Relaxed structures: amorphous SiO2/HfO2 with an oxide layer of 50% Po and 50% Ra

Each slab has the added oxide between SiO2 below and HfO2 above. Learned potentials melted, quenched and relaxed it. DFT then relaxed only its middle, for up to 12 steps.

A slab (Hf24O108Po4Ra4Si24), relaxed in r2SCAN:
164
Lattice="10.5 0 0 0 10.5 0 0 0 30" pbc="T T F"
O 7.506 3.908 5.227
O 5.923 6.235 5.416
O 10.264 2.8 5.504
Si 8.931 3.667 6.013
Si 6.281 4.722 5.988
O 3.517 6.931 6.045
O 1.143 0.468 6.134
O 2.437 2.69 6.141
O 4.933 3.802 6.06
O 5.306 8.948 6.059
O 9.44 5.187 6.323
Si 5.055 7.336 6.282
O 4.754 1.205 6.352
Si 0.943 2.064 6.42
O 1.452 8.335 6.54
Si 3.985 2.627 6.689
O 1.377 5.684 6.865
Si 2.263 7.018 7.049
Si 4.836 10.209 7.017
Si 1.723 9.815 7.119
O 8.547 2.899 7.396
O 3.308 9.922 7.444
O 6.855 5.044 7.477
Si 10.419 5.594 7.544
O 5.298 7.05 7.869
O 0.447 2.175 7.989
O 3.798 2.827 8.293
O 10.167 6.987 8.32
O 5.816 10.239 8.323
Si 6.586 6.3 8.461
O 7.691 7.498 8.527
O 1.031 9.946 8.541
Si 9.658 3 8.574
O 2.628 7.058 8.629
O 10.247 4.505 8.726
Si 9.071 7.494 9.38
Si 4.074 6.47 9.52
Si 5.613 0.776 9.608
O 5.692 2.462 9.709
Si 4.276 3.357 9.724
O 3.672 4.869 9.751
O 5.777 5.926 9.785
O 9.443 8.983 9.827
O 9.169 2.527 10.047
Si 0.375 9.729 9.971
O 4.069 0.549 10.141
O 0.25 0.671 10.604
O 8.902 6.444 10.583
O 6.651 0.217 10.686
O 4.13 7.616 10.658
O 1.285 8.873 11.009
O 3.596 2.877 11.268
Si 9.736 1.664 11.374
Si 3.809 1.169 11.631
O 7.109 7.737 11.875
O 7.135 5.073 11.978
Si 8.07 6.404 11.989
O 8.586 0.741 12.091
Si 6.888 0.892 12.207
Po 5.291 8.463 12.172
O 2.572 0.382 12.262
O 7.025 2.516 12.398
O 5.115 1.018 12.498
O 0.06 2.389 12.525
Si 1.725 9.438 12.46
O 3.005 5.516 12.647
Si 3.479 3.979 12.866
Si 6.663 3.941 13.014
O 2.695 8.259 13.041
O 9.032 6.432 13.249
O 5.047 3.997 13.277
O 0.615 10.001 13.445
O 6.8 10.133 13.354
O 2.467 3.098 13.647
O 4.862 7.106 13.596
Si 3.208 6.81 13.696
Hf 1.234 1.418 14.221
Po 9.642 4.444 14.221
O 7.497 4.12 14.408
Po 8.5 9.839 14.49
O 2.928 0.907 15.055
O 2.698 6.547 15.145
O 0.002 2.704 15.245
O 7.597 8.557 15.726
O 7.794 0.671 15.783
O 9.985 5.493 15.787
O 0.61 0.298 15.989
Ra 6.065 2.891 16.439
O 3.918 4.277 16.506
O 4.59 9.597 16.522
Po 1.994 4.513 16.736
Hf 2.633 10.267 16.683
Hf 6.441 9.941 17.059
Hf 10.279 1.678 17.305
O 8.706 2.861 17.282
Ra 4.564 6.911 17.337
Ra 9.748 7.661 17.313
O 1.608 2.665 17.46
O 1.829 8.598 17.513
O 6.214 0.908 18.307
O 6.627 8.634 18.445
O 9.644 10.492 18.422
O 2.628 0.342 18.549
O 6.729 4.276 18.572
O 2.444 5.375 18.554
O 9.572 5.404 18.801
Hf 8.63 3.665 19.087
O 10.284 2.331 19.361
Hf 1.887 9.165 19.494
O 5.68 6.576 19.788
O 3.312 7.928 19.948
O 0.704 7.523 19.968
Ra 2.449 2.508 20.21
Hf 9.466 0.666 20.302
Hf 6.147 1.102 20.349
O 7.945 2.123 20.318
O 5.147 2.764 20.294
Hf 5.986 4.687 20.346
Hf 2.486 6.166 20.429
Hf 6.383 8.311 20.41
Hf 9.653 6.34 20.549
O 8.232 7.65 20.475
O 4.975 9.982 20.799
O 7.974 4.837 20.935
O 7.737 10.151 20.922
O 0.79 10.301 20.863
O 0.868 5.037 21.005
O 4.03 4.966 20.981
O 2.619 1.001 22.614
O 6.12 1.005 22.614
O 9.62 1 22.615
O 2.618 6.248 22.598
O 9.622 6.249 22.601
O 6.116 6.252 22.597
O 2.619 3.719 22.798
O 6.121 3.723 22.801
O 9.623 3.719 22.796
O 2.619 8.973 22.805
O 6.121 8.977 22.808
O 9.619 8.973 22.805
Hf 0.872 4.835 23.08
Hf 4.369 4.835 23.079
Hf 7.873 4.835 23.077
Hf 0.869 10.087 23.097
Hf 4.37 10.087 23.096
Hf 7.871 10.089 23.098
Hf 2.62 2.251 24.196
Hf 6.121 2.253 24.196
Hf 9.622 2.253 24.195
Hf 2.618 7.494 24.187
Hf 6.119 7.495 24.187
Hf 9.619 7.497 24.188
O 0.873 0.954 24.573
O 4.371 0.953 24.571
O 7.871 0.955 24.573
O 0.87 3.397 24.614
O 4.369 3.396 24.612
O 7.873 3.398 24.611
O 0.873 6.199 24.556
O 4.368 6.198 24.555
O 7.868 6.2 24.551
O 0.868 8.641 24.618
O 4.368 8.639 24.616
O 7.87 8.641 24.62

A slab (Hf24O108Po4Ra4Si24), relaxed in r2SCAN:
164
Lattice="10.5 0 0 0 10.5 0 0 0 30" pbc="T T F"
O 0.204 5.249 5.351
O 2.096 7.242 5.484
O 9.776 2.42 5.605
O 10 7.893 5.706
O 7.37 8.236 5.689
O 7.091 1.838 5.751
O 4.869 7.239 5.82
O 8.949 10.359 5.815
Si 0.604 6.722 5.971
Si 8.625 1.405 6.237
Si 10.411 3.842 6.188
Si 3.409 7.758 6.329
Si 8.78 8.806 6.287
O 4.255 3.054 6.356
O 3.461 9.398 6.353
Si 6.324 7.329 6.542
Si 5.748 2.313 6.639
O 7.015 5.874 6.731
O 1.421 3.504 6.77
O 9.135 4.276 7.1
O 5.224 0.851 7.16
O 2.651 1.291 7.347
Si 2.862 2.906 7.277
Si 3.783 0.12 7.384
O 6.499 3.457 7.511
Si 7.624 4.631 7.555
O 0.657 6.54 7.589
O 3.221 7.095 7.807
O 8.755 1.414 7.88
O 8.639 8.682 7.936
O 6.136 8.044 8.005
Si 1.826 6.92 8.63
O 3.176 3.6 8.736
O 3.758 9.966 8.845
Si 7.291 8.768 8.895
O 7.843 4.937 9.118
O 7.026 10.352 9.143
Si 8.107 1.116 9.322
O 1.55 8.365 9.289
O 1.449 0.455 9.665
O 1.797 5.674 9.671
Si 2.409 9.659 9.774
O 7.189 2.348 9.856
Si 2.249 4.133 9.971
O 1.002 3.061 10.136
O 9.463 1.125 10.276
Si 7.205 3.949 10.273
O 7.59 8.071 10.282
Si 0.546 1.514 10.505
O 5.673 4.308 10.589
O 3.197 4.235 11.274
O 2.737 9.331 11.323
O 8.117 3.998 11.606
Si 4.626 4.962 11.672
O 4.66 6.545 11.774
Po 8.871 7.386 11.86
O 5.751 9.815 11.931
O 0.979 1.284 12.032
Po 5.335 1.193 12.164
O 7.255 6.396 12.258
Si 2.501 8.716 12.813
O 7.195 1.873 12.924
O 1.516 7.402 12.871
Hf 5.894 7.847 12.931
O 7.975 8.736 13.033
Si 8.017 3.301 13.068
O 4.98 4.252 13.121
Si 0.868 0.71 13.537
O 9.548 3.053 13.479
O 3.905 8.385 13.484
O 9.684 6.531 13.711
O 2.013 10.023 13.738
O 9.992 10.422 13.699
O 4.476 1.008 13.908
O 1.097 4.753 13.926
Si 0.76 6.391 13.979
O 7.322 4.176 14.256
Si 5.832 4.821 14.41
O 1.159 2.031 14.489
Si 0.246 3.441 14.518
O 5.802 6.434 14.461
Po 8.14 10.373 14.61
O 6.14 9.117 14.684
Hf 4.382 9.781 15.121
O 1.193 6.885 15.453
O 5.077 4.402 15.811
Po 3.449 5.812 15.945
O 10.174 3.727 15.977
O 8.983 1.267 16.103
O 8.626 9.097 16.072
O 3.469 8.271 16.18
Ra 8.748 6.406 16.572
O 0.749 9.857 16.707
O 4.492 0.217 16.753
O 2.279 4.442 16.828
Ra 2.568 1.835 17.104
Hf 1.697 8.228 17.091
Hf 9.447 10.271 17.545
Hf 9.214 2.837 17.602
O 7.884 4.161 17.718
O 3.513 6.358 17.918
O 0.658 6.825 18.14
O 8.036 1.067 18.41
O 0.122 1.332 18.431
O 6.98 7.662 18.484
O 0.174 4.178 18.656
Hf 1.942 5.171 18.828
Ra 5.841 5.094 19.044
O 2.103 8.699 18.977
Ra 4.693 9.192 18.978
O 9.461 8.974 19.121
O 5.291 1.29 19.378
O 3.404 3.857 19.516
O 2.634 1.187 19.831
Hf 0.533 7.993 20.021
Hf 7.193 1.384 20.152
O 8.805 2.836 20.193
O 9.238 6.498 20.238
Hf 7.752 7.956 20.203
Hf 0.722 1.27 20.306
Hf 9.823 4.522 20.488
Hf 4.129 2.29 20.566
O 1.311 6.142 20.615
O 6.979 9.941 20.749
O 6.138 2.991 20.901
O 0.959 3.165 20.923
O 6.485 6.662 20.922
O 0.84 9.887 20.914
O 4.99 1.242 22.492
O 10.242 1.243 22.491
O 4.99 4.743 22.493
O 10.241 4.742 22.488
O 4.991 8.241 22.489
O 10.24 8.248 22.49
O 2.269 1.247 22.685
O 7.519 1.24 22.69
O 2.269 4.745 22.687
O 7.517 4.739 22.687
O 2.268 8.248 22.682
O 7.518 8.243 22.688
Hf 1.155 2.996 22.973
Hf 6.403 2.989 22.977
Hf 1.155 6.497 22.97
Hf 6.404 6.491 22.975
Hf 1.152 9.997 22.971
Hf 6.404 9.992 22.976
Hf 3.738 1.243 24.076
Hf 8.992 1.241 24.078
Hf 3.74 4.744 24.078
Hf 8.991 4.741 24.074
Hf 3.738 8.245 24.073
Hf 8.991 8.244 24.076
O 10.286 2.995 24.446
O 5.037 6.496 24.449
O 10.287 6.496 24.444
O 5.029 9.992 24.444
O 10.282 9.997 24.446
O 2.593 2.996 24.502
O 5.035 2.992 24.45
O 7.844 2.992 24.504
O 2.595 6.497 24.497
O 7.846 6.491 24.499
O 2.588 9.996 24.501
O 7.84 9.993 24.509

A slab (Hf24O108Po4Ra4Si24), relaxed in r2SCAN:
164
Lattice="10.5 0 0 0 10.5 0 0 0 30" pbc="T T F"
O 7.592 0.254 5.313
O 5.003 0.852 5.303
O 8.409 8.034 5.318
O 10.147 10.115 5.539
O 2.281 0.068 5.589
O 7.334 5.437 5.69
O 4.732 4.597 5.753
Si 8.635 9.6 5.84
O 6.743 2.852 5.858
Si 6.46 1.243 5.973
O 2.041 4.934 6.026
Si 3.574 0.929 6.101
O 3.147 2.494 6.056
O 9.927 5.965 6.123
Si 8.407 6.592 6.148
Si 6.264 4.363 6.308
Si 3.355 4.049 6.441
Si 0.918 10.482 6.487
Si 0.693 5.272 6.894
O 0.814 1.424 7.21
O 8.428 9.501 7.449
O 3.861 0.274 7.577
O 6.341 0.931 7.565
O 0.218 3.897 7.559
O 7.872 6.981 7.64
O 0.94 9.397 7.691
O 5.873 8.886 7.756
O 6.105 4.55 7.94
O 3.555 4.084 8.067
O 1.153 6.205 8.122
Si 7.405 8.448 8.145
Si 5.293 10.36 8.218
Si 0.314 2.493 8.3
O 9.287 2.164 8.693
Si 4.897 4.13 8.98
Si 0.544 9.476 9.266
O 1.206 2.573 9.683
O 5.405 2.778 9.719
Si 1.139 6.621 9.656
O 9.752 10.353 9.736
O 0.273 7.978 9.771
O 7.502 8.463 9.762
O 5.088 10.336 9.797
Si 9.011 1.274 10.023
O 1.861 10.094 9.988
O 4.558 5.08 10.21
O 2.609 6.837 10.282
O 7.453 1.289 10.368
O 5.104 7.559 10.398
O 0.331 5.48 10.463
Si 4.053 6.437 10.927
Si 6.287 2.265 10.991
Si 6.541 7.997 10.977
O 9.783 1.952 11.305
Si 0.84 2.403 11.272
Si 5.037 10.306 11.406
Si 2.078 10.201 11.585
O 7.182 6.815 11.846
O 5.293 1.316 11.881
O 1.752 1.26 11.978
O 6.768 3.428 11.99
O 6.185 9.276 11.957
O 3.602 9.84 11.986
Si 0.271 5.234 12.056
O 0.994 3.753 12.207
O 1.096 9.136 12.263
O 9.216 5.197 12.51
O 4.097 6.232 12.515
O 9.358 7.821 12.735
O 1.041 6.46 12.808
Si 8.357 6.54 12.935
Si 0.441 7.955 13.18
O 7.739 1.222 13.295
Po 3.798 4.148 13.454
Po 7.454 3.086 14.006
Po 9.095 10.357 14.149
O 7.727 6.367 14.385
O 5.595 4.046 14.462
O 3.519 2.342 14.62
O 0.507 8.493 14.664
O 2.879 5.069 14.874
Ra 5.619 7.969 15.085
O 10.349 5.217 15.293
O 9.878 1.166 15.407
O 7.797 9.517 15.352
O 6.794 2.108 15.711
Hf 4.818 2.232 16.096
Ra 1.258 2.94 16.171
Po 8.795 5.51 16.428
Ra 1.774 7.02 16.399
O 4.106 0.642 17.043
O 4.207 3.544 17.343
O 4.287 7.685 17.277
O 9.677 7.028 17.448
O 9.553 3.924 17.505
Ra 8.504 0.425 17.752
O 2.245 2.227 18.834
Hf 3.464 0.388 18.904
O 7.324 2.522 18.92
O 7.402 8.718 18.852
O 2.35 9.014 18.863
O 5.122 5.617 19.005
O 2.572 5.664 18.963
O 8.054 5.613 19.178
Hf 4.003 7.437 19.162
Hf 3.934 3.939 19.279
Hf 8.98 7.563 19.312
Hf 8.941 3.65 19.402
O 10.046 9.33 19.467
O 9.974 1.873 19.625
O 4.779 9.536 19.625
O 4.654 1.81 19.719
O 0.127 4.177 20.427
O 0.115 7.096 20.436
Hf 1.163 2.277 20.506
Hf 6.473 5.643 20.541
Hf 1.187 8.982 20.487
Hf 6.388 2.218 20.625
Hf 1.45 5.655 20.637
Hf 6.476 9.054 20.583
O 5.297 3.973 20.819
O 5.347 7.343 20.754
O 2.122 0.382 20.853
O 7.309 0.395 21.012
O 2.592 3.862 21.022
O 2.588 7.425 21.042
O 7.792 3.847 21.131
O 7.853 7.436 21.095
O 1.322 2.142 22.715
O 6.571 2.145 22.726
O 1.319 5.646 22.719
O 6.567 5.648 22.732
O 1.318 9.137 22.715
O 6.565 9.141 22.728
O 3.851 2.141 22.916
O 9.098 2.143 22.92
O 3.849 5.641 22.913
O 9.096 5.643 22.92
O 3.847 9.139 22.921
O 9.094 9.138 22.924
Hf 2.737 0.39 23.198
Hf 7.986 0.391 23.21
Hf 2.735 3.89 23.198
Hf 7.983 3.892 23.213
Hf 2.732 7.389 23.201
Hf 7.98 7.391 23.214
Hf 0.076 2.139 24.303
Hf 5.321 2.14 24.31
Hf 0.07 5.64 24.306
Hf 5.315 5.64 24.313
Hf 0.074 9.137 24.305
Hf 5.319 9.139 24.313
O 1.369 0.387 24.669
O 4.174 0.391 24.732
O 6.616 0.392 24.681
O 9.429 0.391 24.732
O 1.369 3.886 24.672
O 4.172 3.893 24.729
O 6.615 3.888 24.687
O 9.428 3.893 24.734
O 1.369 7.393 24.679
O 4.172 7.387 24.732
O 6.615 7.395 24.692
O 9.427 7.388 24.736

A slab (Hf24O108Po4Ra4Si24), relaxed in r2SCAN:
164
Lattice="10.5 0 0 0 10.5 0 0 0 30" pbc="T T F"
O 1.678 7.81 5.235
O 2.26 10.498 5.468
O 1.025 2.388 5.678
O 1.518 5.007 5.733
O 9.948 6.637 5.7
O 4.038 8.484 5.887
O 7.526 5.428 6.006
Si 1.042 6.544 6.017
Si 2.509 8.99 5.993
Si 2.102 1.363 6.343
O 3.497 2.172 6.333
O 5.747 3.474 6.408
O 9.637 4.157 6.426
O 5.216 6.1 6.368
O 5.687 0.768 6.493
Si 0.705 3.779 6.453
Si 9.001 5.64 6.555
Si 4.978 2.168 6.948
Si 6.244 4.941 6.854
Si 4.938 7.596 6.896
O 6.199 8.6 7.168
O 2.074 9.091 7.546
O 1.365 6.654 7.616
Si 6.011 10.142 7.634
O 1.629 1.094 7.892
O 8.922 6.267 8.047
O 0.963 3.523 8.055
O 7.383 0.137 8.302
O 4.189 7.248 8.264
O 9.574 1.588 8.351
O 6.573 4.87 8.461
Si 1.471 7.997 8.541
O 4.911 2.234 8.591
Si 0.591 2.062 8.695
O 4.709 10.22 8.66
O 10.448 8.305 8.968
Si 8.236 1.189 9.17
Si 6.012 3.396 9.269
Si 9.525 6.96 9.36
O 7.383 2.514 9.559
Si 3.911 7.407 9.857
O 2.321 7.77 9.887
O 10.238 5.681 10.124
O 0.851 2.281 10.269
Si 4.51 10.223 10.291
O 8.79 0.281 10.372
O 8.463 7.483 10.495
O 4.254 6.072 10.607
O 4.682 8.62 10.646
O 3.005 0.183 10.705
O 5.415 3.713 10.702
O 3.01 3.837 10.963
O 5.652 0.572 11.102
Si 1.683 3.101 11.432
Si 4.34 4.759 11.574
Si 9.994 5.233 11.667
Si 9.452 0.116 11.815
O 0.552 10.406 11.858
Si 2.131 0.316 12.1
O 0.583 4.137 12.113
O 8.488 4.699 12.1
Si 8.745 7.6 12.101
Po 6.569 1.879 12.442
O 8.89 9.173 12.445
O 2.049 1.912 12.492
O 5.812 5.244 12.453
O 10.068 6.682 12.477
O 8.727 1.288 12.671
O 3.42 5.218 12.957
O 7.571 6.971 13.031
Si 7.269 5.318 13.084
O 2.916 10.022 13.26
O 4.658 3.038 13.558
O 6.273 0.653 13.904
Ra 4.736 7.716 14.029
Si 3.765 4.287 14.264
O 7.399 4.655 14.56
Po 3.97 1.045 14.73
Po 8.585 9.958 14.887
O 2.457 3.833 15.118
O 4.769 5.154 15.195
O 7.099 8.685 15.392
O 10.091 8.899 15.421
Ra 10.286 5.01 15.528
O 2.182 1.076 15.625
O 4.604 10.057 16.018
Hf 6.041 3.973 16.295
O 4.587 2.54 16.376
O 3.787 7.517 16.58
O 7.968 0.353 16.693
O 0.231 2.607 16.952
Hf 2.299 2.654 16.98
Ra 1.696 9.345 16.962
Hf 6.253 9.68 17.043
O 7.66 3.083 17.086
O 0.625 6.835 17.062
Hf 9.13 1.791 17.77
O 5.645 5.125 17.885
O 6.221 7.943 18.009
Hf 4.465 6.81 18.137
O 2.501 4.166 18.239
O 2.523 1.19 18.403
O 9.905 0.057 18.584
O 6.156 0.131 18.787
O 9.801 5.036 18.814
Hf 0.534 6.619 18.914
O 2.619 6.517 19.123
Po 7.718 6.456 19.288
O 9.313 7.755 19.384
O 8.926 2.466 19.619
O 4.301 8.331 19.77
Ra 6.299 2.706 20.121
O 1.122 8.331 20.094
Hf 2.676 4.428 20.209
Hf 2.572 1.294 20.337
Hf 9.81 9.653 20.294
O 3.812 2.847 20.421
Hf 5.999 9.474 20.395
O 1.19 2.929 20.456
Hf 9.915 3.913 20.478
O 6.901 7.666 20.586
Hf 2.841 7.622 20.845
O 8.082 5.131 20.866
O 0.947 5.513 20.916
O 7.91 10.348 20.902
O 4.345 0.207 20.97
O 0.883 0.257 20.994
O 4.055 5.78 20.989
O 2.626 4.064 22.597
O 6.128 4.064 22.599
O 9.628 4.066 22.601
O 2.628 9.314 22.586
O 6.125 9.316 22.587
O 9.628 9.319 22.585
O 2.627 1.34 22.781
O 6.127 1.341 22.785
O 9.627 1.345 22.782
O 2.628 6.588 22.792
O 6.128 6.589 22.79
O 9.628 6.591 22.781
Hf 0.876 0.226 23.068
Hf 4.376 0.224 23.067
Hf 7.877 0.227 23.067
Hf 0.877 5.474 23.081
Hf 4.377 5.474 23.082
Hf 7.878 5.473 23.083
Hf 2.627 2.806 24.177
Hf 6.127 2.806 24.179
Hf 9.628 2.807 24.18
Hf 2.628 8.062 24.173
Hf 6.128 8.063 24.173
Hf 9.628 8.061 24.168
O 0.876 9.352 24.539
O 4.375 9.353 24.54
O 7.874 9.352 24.536
O 0.877 1.657 24.599
O 4.376 1.658 24.597
O 7.877 1.657 24.601
O 0.878 4.1 24.553
O 4.376 4.099 24.552
O 7.876 4.099 24.555
O 0.873 6.912 24.603
O 4.378 6.913 24.606
O 7.881 6.913 24.603

A slab (Hf24O108Po4Ra4Si24), relaxed in r2SCAN:
164
Lattice="10.5 0 0 0 10.5 0 0 0 30" pbc="T T F"
O 0.426 2.668 5.23
O 5.72 2.302 5.295
O 3.056 2.138 5.352
O 8.345 2.953 5.382
O 6.562 4.777 5.86
Si 6.883 3.196 5.99
Si 4.426 1.811 6.143
Si 9.728 3.36 6.09
Si 1.737 2.535 6.185
O 10.031 4.957 6.215
O 4.343 6.039 6.185
O 3.531 8.483 6.263
O 1.696 6.511 6.364
O 4.562 0.267 6.519
Si 3.181 6.99 6.765
Si 5.746 5.693 6.909
O 1.871 3.975 6.954
Si 0.891 5.282 7.055
O 1.403 1.349 7.262
O 6.633 6.939 7.397
Si 4.098 9.515 7.386
O 4.299 2.592 7.566
O 6.863 2.815 7.585
O 9.836 2.84 7.645
O 9.449 0.381 8.119
Si 0.095 1.511 8.217
O 5.412 4.876 8.271
O 5.341 8.984 8.275
Si 5.512 3.273 8.385
O 3.284 7.019 8.399
O 7.892 8.933 8.447
O 2.936 9.624 8.537
O 0.522 5.616 8.594
Si 6.588 8.017 8.601
Si 2.726 8.212 9.346
Si 8.634 10.122 9.295
O 1.165 7.978 9.626
O 0.675 1.49 9.736
Si 0.256 6.649 9.815
O 5.272 2.733 9.87
O 9.222 7.14 9.892
O 6.635 7.235 10.019
O 7.562 0.541 10.172
O 9.777 9.904 10.474
O 3.612 8.063 10.668
Si 7.974 6.775 10.869
Si 0.36 0.506 10.997
O 0.621 5.864 11.159
O 8.122 5.255 11.318
Si 4.717 2.396 11.352
O 3.786 1.056 11.533
Si 7.023 0.635 11.714
O 1.588 10.263 11.745
O 3.976 3.708 11.903
O 6.147 9.785 11.964
O 10.313 1.568 12.099
O 6.118 1.93 12.071
Po 9.986 4.451 12.164
Si 3.841 7.613 12.182
O 7.94 7.809 12.171
Si 2.963 0.079 12.596
O 3.123 6.225 12.594
O 5.398 7.326 12.583
Si 6.575 8.431 12.75
O 8.113 0.604 12.921
O 1.503 4.058 12.957
Si 3.051 4.583 12.951
O 3.56 9.046 12.981
Si 9.351 1.555 13.408
O 9.597 5.85 13.495
O 8.973 3.074 13.777
O 2.97 0.714 14.092
O 1.106 7.695 14.214
O 3.612 4.396 14.431
O 6.602 8.841 14.354
Si 0.052 6.553 14.593
O 10.031 0.966 14.744
Po 5.242 10.335 15.059
Ra 1.93 2.743 15.648
O 0.69 5.423 15.578
Ra 3.288 6.669 15.704
O 9.576 7.297 15.745
Po 0.139 9.467 15.683
O 4.729 8.98 16.413
Ra 7.091 7.045 16.517
Ra 8.413 2.392 16.563
O 1.315 0.288 16.746
O 6.116 0.634 16.728
O 8.965 9.876 16.87
O 5.286 5.17 17.018
O 1.206 8.233 17.282
Hf 0.091 6.277 17.409
O 8.863 5.086 17.506
O 1.926 5.498 17.725
O 3.547 0.659 18.034
Hf 5.138 10.085 18.34
Hf 1.993 9.914 18.434
O 0.568 2.918 18.683
Hf 5.246 4.594 18.794
O 9.589 7.674 18.762
Hf 8.814 9.61 18.821
O 3.586 3.315 18.944
O 6.983 3.377 18.91
O 3.67 8.722 18.911
O 6.853 8.836 18.859
O 0.131 10.357 19.163
O 0.001 5.415 19.432
O 6.742 5.977 19.369
O 8.221 0.931 19.503
Hf 1.995 4.662 19.492
Hf 8.504 4.829 19.504
O 3.913 5.818 19.669
O 5.373 0.842 20.033
O 2.154 0.758 20.224
Po 0.28 1.713 20.26
Hf 3.702 2.023 20.462
Hf 6.999 2.122 20.52
Hf 10.483 7.169 20.616
Hf 3.377 7.517 20.568
Hf 7.096 7.579 20.566
O 1.784 6.149 20.868
O 1.635 8.605 20.873
O 1.87 3.224 21.035
O 5.299 3.326 21.025
O 8.66 3.347 20.956
O 8.67 6.209 20.98
O 8.751 8.779 20.96
O 5.258 8.296 21.072
O 0.011 2.174 22.679
O 3.514 2.174 22.676
O 7.021 2.172 22.68
O 0.011 7.426 22.669
O 3.513 7.427 22.669
O 7.017 7.421 22.671
O 0.009 4.7 22.871
O 3.511 4.699 22.873
O 7.014 4.699 22.872
O 7.014 9.949 22.861
O 0.011 9.953 22.863
O 3.515 9.953 22.865
Hf 1.761 8.838 23.149
Hf 8.762 8.832 23.149
Hf 1.759 3.585 23.162
Hf 5.262 3.587 23.163
Hf 8.761 3.582 23.166
Hf 5.263 8.836 23.153
Hf 0.011 0.917 24.259
Hf 3.514 0.921 24.258
Hf 7.015 0.914 24.258
Hf 0.01 6.174 24.255
Hf 3.51 6.175 24.256
Hf 7.012 6.172 24.258
O 1.764 2.212 24.633
O 5.261 2.213 24.633
O 8.763 2.209 24.641
O 1.759 7.466 24.622
O 5.258 7.467 24.628
O 8.762 7.464 24.627
O 1.759 5.025 24.686
O 5.262 5.027 24.685
O 8.76 5.023 24.689
O 1.762 10.271 24.678
O 5.267 10.271 24.681
O 8.761 10.266 24.679

A slab (Hf24O108Po4Ra4Si24), relaxed in r2SCAN:
164
Lattice="10.5 0 0 0 10.5 0 0 0 30" pbc="T T F"
O 8.34 2.939 5.29
O 9.342 5.638 5.529
O 2.795 9.296 5.72
O 4.373 0.968 5.878
O 0.444 3.66 5.888
O 0.24 7.899 5.854
Si 9.357 4.074 5.976
O 2.63 5.498 5.995
O 7.881 7.636 6.25
O 5.598 9.187 6.3
O 5.832 3.13 6.418
Si 9.432 7.019 6.397
Si 4.148 9.952 6.426
O 2.979 3.093 6.495
Si 1.805 4.212 6.62
O 5.072 6.774 6.588
Si 1.552 8.604 6.593
Si 4.413 2.364 6.726
Si 7.42 2.819 6.698
Si 6.339 7.835 6.865
Si 3.541 6.37 7.043
O 8.438 3.956 7.374
O 2.469 7.542 7.458
O 0.802 9.751 7.457
O 7.462 1.465 7.632
O 9.897 6.681 7.937
O 3.784 10.035 8.018
O 1.189 4.68 8.077
O 4.423 2.023 8.315
O 3.766 5.393 8.318
O 6.7 7.83 8.442
Si 0.62 0.262 8.696
O 9.77 1.144 8.682
O 1.883 1.278 8.696
Si 3.447 0.871 8.88
Si 0.252 5.694 8.938
Si 8.202 1.289 9.086
O 9.68 4.767 9.742
O 6.051 5.502 9.784
Si 4.372 5.657 9.823
Si 6.244 7.156 9.832
O 7.581 10.458 9.762
O 8.159 2.554 10.112
O 0.925 6.625 10.1
O 4.607 7.294 10.149
O 0.627 9.983 10.106
O 4.055 0.412 10.299
Si 9.364 3.523 10.69
O 0.186 2.596 10.835
O 7.313 7.92 10.784
O 3.511 4.848 10.922
Si 7.636 9.484 11.064
Si 4.125 1.129 11.738
O 2.781 1.993 11.664
Si 0.736 6.943 11.715
Si 0.188 9.939 11.663
O 9.064 9.778 11.767
O 5.366 2.157 11.944
Si 1.252 2.271 12.02
O 0.799 8.521 12.147
O 6.458 9.918 12.057
O 8.86 3.958 12.185
O 9.822 6.358 12.219
Si 2.737 4.839 12.415
O 0.674 0.774 12.495
O 2 6.292 12.476
O 1.483 3.782 12.636
O 7.223 5.929 12.619
O 4.116 0.001 12.913
Po 7.107 2.037 13.029
Si 8.725 5.419 13.036
Si 5.547 9.886 13.43
O 3.844 4.752 13.569
Po 5.473 6.32 13.629
O 5.468 8.477 14.147
O 6.29 0.57 14.275
O 6.785 3.333 14.355
O 8.951 5.464 14.594
Po 9.394 8.136 14.889
O 9.372 10.091 15.116
O 2.129 2.476 15.256
O 6.002 5.977 15.435
Po 4.08 2.592 15.528
O 0.619 7.689 15.726
Ra 1.459 10.467 16.373
Ra 1.263 4.934 16.471
O 8.242 7.637 16.481
O 4.3 1.011 16.742
Ra 7.58 1.113 16.76
O 3.997 4.151 16.757
Hf 7.635 5.752 16.821
O 8.996 4.385 17.096
O 10.145 1.282 17.447
Ra 4.712 7.943 17.683
O 6.098 5.543 18.139
O 5.998 10.078 18.475
O 5.784 2.584 18.641
O 3.194 5.91 18.666
O 3.141 9.855 18.671
O 3.237 2.587 18.844
Hf 4.479 4.277 18.848
O 8.374 6.276 18.781
O 0.504 9.434 18.787
O 8.53 9.577 18.928
Hf 4.505 0.881 18.982
O 8.452 2.513 19.033
O 0.388 6.012 19.02
Hf 9.456 4.338 19.072
Hf 9.764 0.728 19.247
Hf 9.783 7.849 19.336
O 0.595 3.376 19.404
O 5.984 7.83 20.074
Hf 6.955 6.142 20.325
Hf 2.059 6.254 20.319
Hf 1.964 9.566 20.302
Hf 6.988 9.633 20.27
Hf 2.025 2.513 20.419
Hf 6.954 2.576 20.38
O 0.795 0.847 20.498
O 5.801 4.426 20.479
O 5.845 0.874 20.61
O 0.703 7.865 20.709
O 3.264 0.817 20.807
O 3.004 4.386 20.79
O 8.41 4.455 20.795
O 8.434 7.818 20.848
O 3.186 7.866 20.776
O 8.368 0.829 20.86
O 1.995 2.617 22.482
O 7.246 2.616 22.472
O 1.996 6.116 22.483
O 7.247 6.116 22.472
O 1.995 9.618 22.483
O 7.246 9.617 22.473
O 4.521 2.612 22.677
O 9.773 2.614 22.672
O 4.521 6.111 22.675
O 9.774 6.114 22.67
O 4.521 9.612 22.677
O 9.772 9.612 22.674
Hf 3.408 0.863 22.969
Hf 8.66 0.863 22.957
Hf 3.408 4.362 22.969
Hf 8.66 4.363 22.957
Hf 3.409 7.862 22.968
Hf 8.66 7.862 22.957
Hf 0.743 2.612 24.065
Hf 5.997 2.611 24.059
Hf 0.742 6.112 24.064
Hf 5.997 6.111 24.058
Hf 0.743 9.611 24.065
Hf 5.997 9.611 24.059
O 2.037 0.866 24.441
O 7.29 0.865 24.429
O 2.037 4.362 24.44
O 7.289 4.364 24.427
O 2.038 7.864 24.439
O 7.289 7.864 24.427
O 4.85 0.861 24.49
O 10.096 0.862 24.485
O 4.85 4.362 24.49
O 10.096 4.363 24.486
O 4.849 7.861 24.49
O 10.095 7.861 24.487
